Relaxed structures from a DFT study of these cases:
- bulk wurtzite Al0.67Sc0.33N; ordered alloy with zigzag chains of the rarer cation, stress-free
- bulk CsCl-type RuAl; stress-free
- a shorted capacitor of wurtzite Al0.67Sc0.33N (0001) between Ru-ended RuAl(001) electrodes; 8 cation planes thick, ordered alloy with zigzag chains of the rarer cation, CsCl-type RuAl strained to fit the film, abrupt single-domain model

They can include metastable forms, forms that only their symmetry keeps from distorting, and reference structures, such as a clean host or a free molecule. Many lattices were held, and may come from another functional. Learned potentials proposed many of the starting structures, and made any amorphous part.

A periodic stack of film and electrode (78 Al, 72 N, 40 Ru and 24 Sc atoms), relaxed in r2SCAN+rVV10 with its third lattice vector free:
214
Lattice="5.6364 0 0 -2.8182 14.7152 0 1.3061 4.4111 30.8593" pbc="T T T"
Al 2.849 1.653 0.013
Al 0.032 3.261 0.015
N 2.929 1.796 1.894
N 0.113 3.116 1.895
N 0.13 6.734 1.855
N 2.918 8.044 1.854
N 2.917 11.583 1.857
N 0.128 12.897 1.854
N 2.67 4.921 2.076
N -0.114 9.814 2.103
N 2.669 14.707 2.07
Sc 4.78 4.927 2.284
Sc -0.86 14.702 2.284
Sc 1.959 9.813 2.417
Al 4.702 1.68 2.473
Al 1.885 3.232 2.476
Al 1.882 6.597 2.47
Al -0.931 8.14 2.462
Al -0.931 11.489 2.461
Al 1.881 13.032 2.469
N 1.806 6.707 4.348
N -1.02 8.03 4.343
N -1.02 11.597 4.342
N 1.806 12.923 4.347
N 4.63 1.784 4.357
N 1.812 3.128 4.359
N 4.863 4.917 4.521
N -0.774 14.711 4.522
N 2.043 9.814 4.571
Sc 2.778 4.913 4.804
Sc -0.06 9.814 4.833
Sc 2.778 14.716 4.806
Al 2.846 1.675 4.923
Al 0.028 3.237 4.923
Al 0.028 6.588 4.928
Al 0.028 13.039 4.927
Al 2.85 8.128 4.952
Al 2.85 11.501 4.95
N 2.915 1.778 6.814
N 0.096 3.133 6.814
N 0.109 6.695 6.816
N 2.93 8.027 6.829
N 2.931 11.6 6.828
N 0.111 12.931 6.816
N 2.689 4.908 7.008
N -0.127 9.813 7.011
N 2.69 14.72 7.01
Sc 4.774 4.914 7.293
Sc 1.965 9.814 7.294
Sc -0.86 14.712 7.293
Al 4.696 1.684 7.39
Al 1.878 3.228 7.388
Al 1.885 6.585 7.405
Al -0.929 8.134 7.411
Al -0.928 11.492 7.41
Al 1.887 13.041 7.405
N 4.614 1.787 9.278
N 1.795 3.125 9.277
N 1.815 6.688 9.293
N 4.636 8.039 9.293
N -1 11.587 9.292
N 1.817 12.936 9.292
N 4.849 4.92 9.489
N 2.053 9.813 9.475
N -0.786 14.707 9.489
Sc 2.761 4.901 9.773
Sc -0.027 9.813 9.783
Sc 2.762 14.726 9.771
Al 2.834 1.68 9.856
Al 5.652 3.232 9.857
Al 0.035 6.596 9.872
Al 2.857 8.136 9.875
Al 2.858 11.489 9.875
Al 0.037 13.029 9.87
N 2.898 1.776 11.736
N 5.716 3.137 11.737
N 0.123 12.922 11.75
N 0.121 6.701 11.753
N 2.941 8.036 11.762
N 2.943 11.589 11.761
N 2.678 4.891 11.994
N -0.087 9.812 11.973
N 2.679 14.736 11.991
Sc 4.786 4.929 12.229
Sc -0.848 14.696 12.224
Al 1.847 3.197 12.334
Sc 1.997 9.813 12.295
Al 1.892 13.025 12.345
Al 1.847 16.43 12.331
Al 1.89 6.6 12.35
Al 4.722 8.138 12.351
Al -0.913 11.487 12.35
N 1.729 3.055 14.214
N 1.822 6.701 14.234
N 4.65 8.039 14.225
N -0.983 11.584 14.223
N 1.827 12.924 14.227
N 1.729 16.569 14.211
N 4.86 4.962 14.419
N -0.773 14.66 14.413
N 2.11 9.814 14.527
Sc 2.743 4.852 14.613
Sc 2.747 14.773 14.604
Sc -0.02 9.812 14.737
Al 5.608 3.271 14.81
Al 0.051 6.62 14.824
Al 0.057 13.003 14.819
Al -0.028 16.35 14.807
Al 2.898 8.099 14.854
Al 2.902 11.53 14.851
N 5.627 3.216 16.7
N 2.607 4.758 16.704
N 0.158 6.757 16.719
N 2.993 7.91 16.741
N 3.001 11.726 16.736
N 0.164 12.863 16.712
N 2.613 14.867 16.694
N -0.009 16.402 16.697
N -0.106 9.811 16.838
Sc 4.651 5.048 17.126
Sc 2.026 9.826 17.133
Sc -0.983 14.567 17.122
Al 1.781 3.133 17.191
Al 1.913 6.416 17.178
Al 1.915 13.214 17.174
Al 1.781 16.484 17.187
Al 4.749 8.186 17.359
Al -0.885 11.436 17.362
Ru 5.681 3.626 19.058
Ru 2.811 4.292 19.065
Ru 0.267 6.745 19.123
Ru 0.276 12.869 19.117
Ru 2.821 15.334 19.065
Ru 0.056 15.984 19.059
Ru 3.101 7.197 19.178
Ru 0.172 9.801 19.158
Ru 3.105 12.419 19.162
Ru 3.192 9.782 19.37
Al 4.426 5.406 20.614
Al -1.218 14.204 20.61
Al 1.55 5.415 20.748
Al 1.568 11.282 20.734
Al 1.571 14.196 20.74
Al 1.527 17.135 20.674
Al -1.295 17.178 20.667
Al 1.562 8.321 20.753
Al 4.55 8.282 20.833
Al 4.55 11.321 20.813
Ru 2.996 3.946 22.169
Ru 5.781 3.903 22.184
Ru 3.027 6.853 22.241
Ru 3.033 9.812 22.244
Ru 3.028 12.739 22.239
Ru 0.146 15.695 22.185
Ru 2.995 15.673 22.188
Ru 5.845 6.824 22.291
Ru 0.232 9.797 22.286
Ru 0.21 12.795 22.257
Al -1.215 17.182 23.711
Al 1.563 17.159 23.716
Al 1.594 5.343 23.772
Al 4.423 5.352 23.776
Al 1.639 8.332 23.79
Al 4.416 8.343 23.789
Al 1.601 11.289 23.774
Al 4.448 11.276 23.77
Al 1.603 14.242 23.771
Al 4.408 14.231 23.766
Ru 3.005 3.913 25.323
Ru 5.823 3.856 25.298
Ru 3.023 6.813 25.295
Ru 5.835 6.883 25.292
Ru 0.206 9.797 25.333
Ru 3.016 9.849 25.315
Ru 3.017 12.725 25.28
Ru 0.186 12.76 25.312
Ru 0.178 15.705 25.291
Ru 3.011 15.741 25.258
Al 1.678 14.235 26.745
Al 1.517 5.364 26.805
Al 4.509 5.391 26.779
Al 1.696 8.315 26.78
Al 4.341 8.351 26.807
Al 4.353 14.232 26.759
Al 1.551 11.322 26.862
Al 4.474 11.298 26.889
Al -1.168 17.14 26.886
Al 1.546 17.114 26.86
Ru 2.994 10.022 28.341
Ru 2.992 18.407 28.338
Ru 3.021 6.717 28.397
Ru 5.837 7.003 28.401
Ru 0.211 12.954 28.352
Ru 0.205 15.502 28.357
Ru 3.075 4.255 28.454
Ru 0.258 9.453 28.463
Ru 3.022 12.877 28.552
Ru 3.023 15.57 28.561
N 3.078 11.183 30.107
N 3.077 17.264 30.109
N 5.903 6.255 30.292
N 3.085 7.482 30.283
N 0.293 12.443 30.293
N 0.294 16.003 30.3
N 3.339 14.224 30.37
N 3.349 4.381 30.632
N 0.532 9.355 30.639
Sc 6.898 4.441 30.686
Sc 4.081 9.295 30.696
Al 1.345 11.022 30.825
Al 4.18 12.543 30.844
Sc 1.287 14.223 30.759
Al 4.181 15.904 30.848
Al 1.344 17.429 30.824
